Relaxed structures: Aea2 Si2CN4(100) on Pnnm CaCl2(010)

3 cells of Si2CN4(100) on 4 of CaCl2(010), with [01-1] along [101]; the film is strained by +4.2% and −2.4% in the plane and −0.4% along its normal. The learned potential PET-MAD placed the film on the substrate, for up to three pairs of terminations. DFT then relaxed up to 6 Å on each side of the interface, with the rest of the substrate held and the rest of the film rigid, and the same atoms of each slab alone.

The interface (21 C, 24 Ca, 48 Cl, 84 N and 42 Si atoms), relaxed in r2SCAN+rVV10:
219
Lattice="4.1424 6.2035 0 -12.4273 6.2035 0 0 0 50.4" pbc="T T F"
Cl -8.28 4.191 6.589
Cl -4.138 4.191 6.589
Cl 0.005 4.191 6.589
Cl -8.28 10.395 6.589
Ca -6.211 3.147 7.875
Ca -2.068 3.147 7.875
Ca 2.074 3.147 7.875
Ca -6.211 9.351 7.875
Cl 0.004 1.544 8.831
Cl -8.281 7.747 8.831
Cl -4.138 7.747 8.831
Cl 0.004 7.747 8.831
Cl -6.212 4.706 10.078
Cl -2.07 4.706 10.078
Cl 2.073 4.706 10.078
Cl -6.212 10.91 10.078
Ca 0 0 11.069
Ca -8.285 6.204 11.069
Ca -4.142 6.204 11.069
Ca 0 6.204 11.069
Cl -2.071 1.423 12.142
Cl -10.356 7.627 12.142
Cl -6.214 7.627 12.142
Cl -2.071 7.627 12.142
Cl -8.285 4.525 13.216
Cl -4.142 4.525 13.216
Cl 0 4.525 13.216
Cl -8.285 10.728 13.216
Ca -6.214 3.102 14.297
Ca -2.071 3.102 14.297
Ca 2.071 3.102 14.297
Ca -6.214 9.305 14.297
Cl 0 1.679 15.377
Cl -8.285 7.882 15.377
Cl -4.142 7.882 15.377
Cl 0 7.882 15.377
Cl -6.214 4.78 16.452
Cl -2.071 4.78 16.452
Cl 2.071 4.78 16.452
Cl -6.214 10.984 16.452
Ca 0 0 17.533
Ca -8.285 6.204 17.533
Ca -4.142 6.204 17.533
Ca 0 6.203 17.533
Cl -2.071 1.423 18.613
Cl -10.356 7.627 18.613
Cl -6.214 7.627 18.613
Cl -2.071 7.627 18.613
Cl -8.285 4.525 19.688
Cl -4.142 4.525 19.688
Cl 0 4.525 19.688
Cl -8.285 10.728 19.688
Ca -10.343 9.288 20.709
Ca -2.179 3.038 20.803
Ca -6.151 3.164 20.82
Ca -6.223 9.328 20.758
Cl -0.094 7.759 21.647
Cl -4.097 7.89 21.747
Cl -8.251 7.982 22.039
Cl -0.029 2.058 22.262
Cl 2.297 4.995 22.536
Cl -6.463 11.377 22.654
Cl -2.485 4.272 23.225
Cl -6.102 5.216 23.166
Ca 0.178 4.428 24.137
Ca -8.535 6.083 24.089
Ca -3.812 6.527 24.086
Ca 4.013 6.149 24.297
Cl -1.069 6.804 24.625
Cl -4.474 9.479 24.614
Cl -10.366 8.194 24.756
Cl 1.84 6.105 25.616
N -0.063 3.44 26.218
N -9.444 5.6 26.285
N -3.345 7.215 26.264
Si -4.388 10.421 26.54
Si 1.282 2.603 26.713
N -6.872 4.612 26.702
Si -1.78 6.792 26.674
N -7.888 11.012 26.68
C -8.835 10.322 27.018
N -2.655 2.765 27.071
C -6.314 5.622 27.106
C -3.716 2.215 27.184
N -0.655 7.877 27.323
N -9.756 9.597 27.308
Si -1.249 3.686 27.39
Si -10.727 5.775 27.361
N -5.76 6.618 27.487
N -1.795 5.325 27.618
N -11.428 7.364 27.598
Si -4.327 7.58 27.556
N -4.888 9.231 27.664
N -0.576 3.127 28.932
N -10.322 5.191 28.949
Si 0.037 1.498 29.047
N -3.414 7.229 29.004
Si -2.722 5.627 29.086
N 2.933 6.561 29.175
Si -5.601 9.773 29.151
N -3.983 4.503 29.269
C -4.876 3.768 29.616
C 2.049 5.828 29.552
N -6.916 8.807 29.57
C -7.715 7.923 29.717
N 1.198 5.056 29.917
N -8.494 7.017 29.87
N -5.744 3.003 29.955
Si -0.295 4.284 30.2
Si -10.009 6.336 30.205
Si -3.087 8.425 30.212
N -1.575 5.454 30.362
N -11.264 7.528 30.354
N -4.361 9.607 30.35
N -0.207 3.4 31.697
N -9.873 5.468 31.697
N -2.969 7.536 31.697
Si 1.044 2.201 31.848
Si -1.717 6.337 31.848
Si -4.479 10.472 31.848
N -7.077 4.889 32.2
N -0.173 6.956 32.2
N -9.838 9.024 32.2
C -6.309 5.807 32.373
C 0.595 7.875 32.373
C -9.071 9.943 32.373
N -2.752 2.555 32.542
N -5.513 6.691 32.542
N -8.275 10.826 32.542
Si -1.437 3.554 32.912
Si -11.103 5.622 32.912
Si -4.199 7.69 32.912
N -2.067 5.164 33.07
N -11.733 7.232 33.07
N -4.829 9.3 33.07
N -0.69 3.095 34.401
N -3.451 7.231 34.401
N -6.213 11.366 34.401
Si -0.054 1.488 34.558
Si -2.816 5.623 34.558
Si -5.577 9.759 34.558
N -4.129 4.622 34.925
N 2.775 6.69 34.925
N -6.89 8.758 34.925
C -4.927 3.74 35.093
C 1.977 5.808 35.093
C -7.688 7.875 35.093
N 1.208 4.888 35.269
N -8.458 6.956 35.269
N -1.554 9.024 35.269
Si -0.336 4.267 35.62
Si -10.002 6.335 35.62
Si -3.098 8.403 35.62
N -1.587 5.466 35.774
N -11.252 7.534 35.774
N -4.348 9.602 35.774
N -0.207 3.4 37.122
N -9.873 5.468 37.122
N -2.969 7.536 37.122
Si 1.044 2.201 37.273
Si -1.717 6.337 37.273
Si -4.479 10.472 37.273
N -7.077 4.889 37.624
N -0.173 6.956 37.624
N -9.838 9.024 37.624
C -6.309 5.807 37.797
C 0.595 7.875 37.797
C -9.071 9.943 37.797
N -2.752 2.555 37.967
N -5.513 6.691 37.967
N -8.275 10.826 37.967
Si -1.437 3.554 38.336
Si -11.103 5.622 38.336
Si -4.199 7.69 38.336
N -2.067 5.164 38.494
N -11.733 7.232 38.494
N -4.829 9.3 38.494
N -0.689 3.088 39.825
N -3.45 7.224 39.825
N -6.212 11.36 39.825
Si -0.078 1.465 39.976
Si -2.84 5.601 39.976
Si -5.601 9.737 39.976
N -4.134 4.532 40.299
N 2.77 6.6 40.299
N -6.896 8.668 40.299
C -4.973 3.727 40.608
C 1.931 5.795 40.608
C -7.734 7.863 40.608
N -5.778 2.886 40.934
N 1.126 4.954 40.934
N -8.54 7.022 40.934
Si -0.405 4.237 41.102
Si -10.07 6.305 41.102
Si -3.166 8.373 41.102
N -1.648 5.45 41.214
N -11.313 7.518 41.214
N -4.409 9.585 41.214
N -0.463 3.231 42.548
N -10.128 5.299 42.548
N -3.224 7.367 42.548
Si 0.726 1.968 42.813
Si -2.036 6.104 42.813
Si -4.798 10.239 42.813
Si -1.937 3.427 43.382
N -7.531 4.852 43.362
N -0.627 6.92 43.362
Si -4.699 7.563 43.382
N -10.293 8.988 43.362
Si -7.46 11.698 43.382
C -6.554 5.519 43.464
C 0.35 7.587 43.464
C -9.316 9.655 43.464
N -2.736 1.985 43.587
N -5.498 6.121 43.587
N -8.26 10.257 43.587
N 0.243 0.726 43.81
N -2.519 4.862 43.81
N -5.28 8.998 43.81

The strained slab of Aea2 Si2CN4(100) alone (21 C, 84 N and 42 Si atoms), relaxed in r2SCAN+rVV10:
147
Lattice="4.1424 6.2035 0 -12.4273 6.2035 0 0 0 30.72" pbc="T T F"
N 0.211 3.682 6.634
N -9.454 5.75 6.634
N -2.551 7.817 6.634
C -3.174 1.816 7.025
N -6.688 4.983 6.95
C -5.936 5.951 7.024
N 0.216 7.052 6.951
N -9.449 9.119 6.951
C -8.697 10.087 7.024
Si 1.345 2.631 7.079
N -2.402 2.721 7.09
Si -8.321 4.698 7.079
Si -1.418 6.767 7.079
N -5.164 6.856 7.09
N -7.925 10.992 7.089
Si -1.109 3.72 7.643
Si -10.775 5.788 7.643
Si -3.871 7.855 7.643
N -1.798 5.316 7.902
N -11.464 7.384 7.901
N -4.56 9.452 7.901
N -0.658 3.107 9.241
N -10.323 5.175 9.241
N -3.42 7.243 9.241
Si -0.003 1.499 9.342
Si -2.764 5.634 9.342
Si -5.526 9.77 9.342
N -4.01 4.495 9.479
N 2.895 6.563 9.479
N -6.771 8.631 9.479
C -4.888 3.741 9.819
C 2.016 5.809 9.819
C -7.649 7.876 9.819
N -5.738 2.945 10.138
N 1.166 5.013 10.138
N -8.499 7.081 10.138
Si -0.337 4.275 10.472
Si -10.003 6.343 10.471
Si -3.099 8.411 10.471
N -1.609 5.457 10.627
N -11.274 7.526 10.627
N -4.371 9.593 10.627
N -0.212 3.403 11.964
N -9.878 5.471 11.964
N -2.974 7.539 11.964
Si 1.039 2.204 12.116
Si -1.722 6.34 12.116
Si -4.484 10.476 12.116
N -7.082 4.892 12.467
N -0.178 6.96 12.467
N -9.843 9.028 12.467
C -6.314 5.811 12.64
C 0.59 7.879 12.64
C -9.076 9.947 12.64
N -2.757 2.558 12.81
N -5.518 6.694 12.81
N -8.28 10.83 12.81
Si -1.442 3.558 13.179
Si -11.108 5.626 13.179
Si -4.204 7.694 13.179
N 0.69 1.032 13.337
N -2.072 5.168 13.337
N -4.834 9.303 13.337
N -0.695 3.098 14.669
N -3.456 7.234 14.669
N -6.218 11.37 14.669
Si -0.059 1.491 14.826
Si -2.821 5.627 14.826
Si -5.582 9.763 14.826
N -4.134 4.625 15.192
N 2.77 6.693 15.192
N -6.896 8.761 15.192
C -4.932 3.743 15.361
C 1.972 5.811 15.361
C -7.693 7.879 15.361
N 1.203 4.892 15.536
N -8.463 6.96 15.536
N -1.559 9.028 15.536
Si -0.341 4.271 15.888
Si -10.007 6.338 15.888
Si -3.103 8.406 15.888
N -1.592 5.47 16.042
N -11.257 7.538 16.042
N -4.353 9.605 16.042
N -0.212 3.403 17.389
N -9.878 5.471 17.389
N -2.974 7.539 17.389
Si 1.039 2.204 17.541
Si -1.722 6.34 17.541
Si -4.484 10.476 17.541
N -7.082 4.892 17.892
N -0.178 6.96 17.892
N -9.843 9.028 17.892
C -6.314 5.811 18.065
C 0.59 7.879 18.065
C -9.076 9.947 18.065
N -2.757 2.558 18.234
N -5.518 6.694 18.234
N -8.28 10.83 18.234
Si -1.442 3.558 18.604
Si -11.108 5.626 18.604
Si -4.204 7.694 18.604
N 0.69 1.032 18.762
N -2.072 5.168 18.762
N -4.834 9.303 18.762
N -0.694 3.092 20.093
N -3.455 7.227 20.093
N -6.217 11.363 20.093
Si -0.083 1.469 20.243
Si -2.845 5.605 20.243
Si -5.606 9.74 20.243
N -4.139 4.535 20.566
N 2.765 6.603 20.566
N -6.901 8.671 20.566
C -4.978 3.731 20.875
C 1.926 5.799 20.875
C -7.739 7.867 20.875
N -5.783 2.89 21.201
N 1.121 4.958 21.201
N -8.545 7.026 21.201
Si -0.41 4.24 21.37
Si -10.075 6.308 21.37
Si -3.171 8.376 21.37
N -1.653 5.453 21.482
N -11.318 7.521 21.482
N -4.414 9.589 21.482
N -0.468 3.235 22.816
N -10.133 5.303 22.816
N -3.229 7.37 22.816
Si 0.721 1.972 23.08
Si -2.041 6.107 23.08
Si -4.803 10.243 23.08
Si -1.942 3.43 23.65
N -7.536 4.856 23.63
N -0.632 6.924 23.63
Si -4.704 7.566 23.65
N -10.298 8.992 23.63
Si -7.465 11.702 23.65
C -6.559 5.523 23.731
C 0.345 7.591 23.731
C -9.321 9.659 23.731
N -2.741 1.989 23.854
N -5.503 6.125 23.854
N -8.265 10.26 23.854
N 0.238 0.73 24.078
N -2.524 4.865 24.078
N -5.285 9.001 24.078
